Relaxed point defects in CdCaO4 (P21/c)

Each is one defect in a periodic cell, named by the atoms that it adds and removes. Nearby atoms may have rearranged, and its site needn't be the most stable one. Unless it was free, the lattice is the bulk crystal's, which may come from another functional.

O in place of one Cd atom (Ca16Cd15O65, charge -3, atomic moments summing to 0.9 μB), loosely relaxed in r2SCAN:
96
Lattice="-0.0231 0 10.7722 10.6893 0 5.4004 -0.0116 10.7062 5.3861" pbc="T T T"
O 2.225 2.308 2.336
Cd 0.03 2.644 2.91
O 4.853 0.373 3.086
O 2.263 0.293 4.839
O 5.72 3.18 4.905
O 2.211 5.606 4.862
O 0.437 8.351 4.886
O 0.464 3.15 5.061
O 7.38 0.502 5.205
Ca 2.717 2.611 5.421
Cd 5.255 5.362 5.411
Ca 2.59 7.827 5.478
O 4.995 2.257 5.828
O 3.042 4.948 5.927
O 0.233 5.03 7.477
O 7.642 2.369 7.628
O 7.518 7.495 7.585
Ca 8.129 0.007 7.741
O 2.319 2.222 7.652
O 5.711 4.89 7.65
O 0.277 10.307 7.745
O 2.174 7.496 7.777
Ca 2.566 10.688 7.776
Ca 8.019 5.205 7.945
Cd 5.303 7.986 8.047
Cd 5.453 2.613 8.122
Cd 0.046 2.668 8.207
Ca 2.574 0.023 8.42
Ca 2.412 5.107 8.404
O 3.092 8.477 8.439
O 4.96 0.394 8.535
O 4.817 5.742 8.498
O 10.225 5.804 8.51
O 3.3 2.888 8.553
O 10.197 0.46 8.693
O 8.459 3.031 8.694
O 1.021 3.764 9.745
O 7.507 5.662 10.197
O 7.623 0.304 10.253
O 0.305 8.432 10.32
O 5.691 8.463 10.292
O 5.83 3.06 10.411
O 2.344 0.379 10.742
Cd -0.001 5.329 10.723
Cd 5.352 5.329 10.738
Cd 10.624 5.371 10.713
O 2.354 5.999 10.665
Ca 7.972 7.886 10.694
Ca 2.647 8.249 10.738
Ca 2.55 2.651 10.788
Cd 0.007 10.701 10.803
Cd 5.217 10.68 10.766
O 8.325 10.111 10.866
Ca 8.062 2.535 10.984
O 3.2 4.876 11.145
O 4.906 2.205 11.224
O 8.354 4.931 11.189
O 4.901 7.585 11.215
O 10.225 7.564 11.179
O 10.373 2.232 11.339
O 3.08 10.468 11.364
O 0.497 10.175 12.903
O 0.294 4.863 13.021
O 5.751 4.908 13.032
O 2.255 7.676 13.006
O 7.494 7.653 12.97
O 5.778 10.232 13.03
O 7.482 2.107 13.237
Ca 2.602 5.391 13.319
Cd 10.642 8.103 13.39
Cd 5.264 2.645 13.455
Ca 8.003 5.438 13.502
Cd 0.006 8.032 13.486
Cd 5.283 8.047 13.496
O 8.428 3.16 13.721
O 10.421 0.411 13.767
O 10.222 5.929 13.838
O 3.107 3.154 13.939
O 4.875 5.781 13.88
O 8.387 8.461 13.851
O 3.074 8.43 14.002
O 7.454 5.921 15.739
O 5.784 8.415 15.737
O 10.138 1.644 16.04
Ca 7.962 2.701 15.997
Ca 8.063 8.192 16.176
Cd 5.447 10.681 16.197
O 8.395 4.961 16.397
O 3.321 10.024 16.47
O 10.258 7.512 16.645
O 4.884 7.581 16.579
O 8.446 10.459 16.766
O 10.027 2.632 16.944
O 5.845 10.262 18.507
O 8.402 8.327 19.199
Ca 8.156 10.642 19.225
